Relaxed crystal structures

FeV2Se4 (Pm), relaxed in r2SCAN:
{"group": "Pm", "cell": {"a": 6.467, "b": 3.595, "c": 6.117, "beta": 96.69}, "sites": [["V", "1a", 0, 0, 0], ["V", "1a", 0.0313, 0, 0.4897], ["Fe", "1b", 0.4488, 0.5, 0.5319], ["Se", "1a", 0.3323, 0, 0.2646], ["Se", "1b", 0.8373, 0.5, 0.2237], ["Se", "1a", 0.7018, 0, 0.6942], ["Se", "1b", 0.1796, 0.5, 0.7726]]}

FeTiMoSe4 (Cm), relaxed in r2SCAN:
{"group": "Cm", "cell": {"a": 13.409, "b": 3.634, "c": 6.567, "beta": 119.37}, "sites": [["Ti", "2a", 0, 0, 0], ["Fe", "2a", 0.2482, 0, 0.3166], ["Mo", "2a", 0.7501, 0, 0.7294], ["Se", "2a", 0.1098, 0, 0.4612], ["Se", "2a", 0.882, 0, 0.5535], ["Se", "2a", 0.3714, 0, 0.0474], ["Se", "2a", 0.6352, 0, 0.9816]]}

FeV2Se4 (Cmmm), relaxed in r2SCAN:
{"group": "Cmmm", "cell": {"a": 7.57, "b": 10.295, "c": 3.631}, "sites": [["Fe", "2a", 0, 0, 0], ["V", "4f", 0.25, 0.25, 0.5], ["Se", "4h", 0.2308, 0, 0.5], ["Se", "4i", 0, 0.2536, 0]]}
